Relaxed crystal structures

LaAu2Hg3 (P6/mmm), relaxed in r2SCAN:
{"group": "P6/mmm", "cell": {"a": 5.776, "c": 4.858}, "sites": [["La", "1a", 0, 0, 0], ["Au", "2c", "1/3", "2/3", 0], ["Hg", "3g", 0.5, 0, 0.5]]}

LaCu3Au2 (P6/mmm), relaxed in r2SCAN:
{"group": "P6/mmm", "cell": {"a": 5.374, "c": 4.283}, "sites": [["La", "1a", 0, 0, 0], ["Au", "2c", "1/3", "2/3", 0], ["Cu", "3g", 0.5, 0, 0.5]]}

AcAu5 (P6/mmm), relaxed in r2SCAN:
{"group": "P6/mmm", "cell": {"a": 5.698, "c": 4.646}, "sites": [["Ac", "1a", 0, 0, 0], ["Au", "2c", "1/3", "2/3", 0], ["Au", "3g", 0.5, 0, 0.5]]}

BaCu3Au2 (P6/mmm), relaxed in r2SCAN:
{"group": "P6/mmm", "cell": {"a": 5.649, "c": 4.144}, "sites": [["Ba", "1a", 0, 0, 0], ["Au", "2c", "1/3", "2/3", 0], ["Cu", "3g", 0.5, 0, 0.5]]}

BaAg3Au2 (P6/mmm), relaxed in r2SCAN:
{"group": "P6/mmm", "cell": {"a": 5.817, "c": 4.6}, "sites": [["Ba", "1a", 0, 0, 0], ["Au", "2c", "1/3", "2/3", 0], ["Ag", "3g", 0.5, 0, 0.5]]}

Au5Pb (P6/mmm), relaxed in PBEsol:
{"group": "P6/mmm", "cell": {"a": 5.541, "c": 4.602}, "sites": [["Pb", "1a", 0, 0, 0], ["Au", "2c", "1/3", "2/3", 0], ["Au", "3g", 0.5, 0, 0.5]]}

LaIr2Au3 (P6/mmm), relaxed in r2SCAN:
{"group": "P6/mmm", "cell": {"a": 5.509, "c": 4.463}, "sites": [["La", "1a", 0, 0, 0], ["Ir", "2c", "1/3", "2/3", 0], ["Au", "3g", 0.5, 0, 0.5]]}
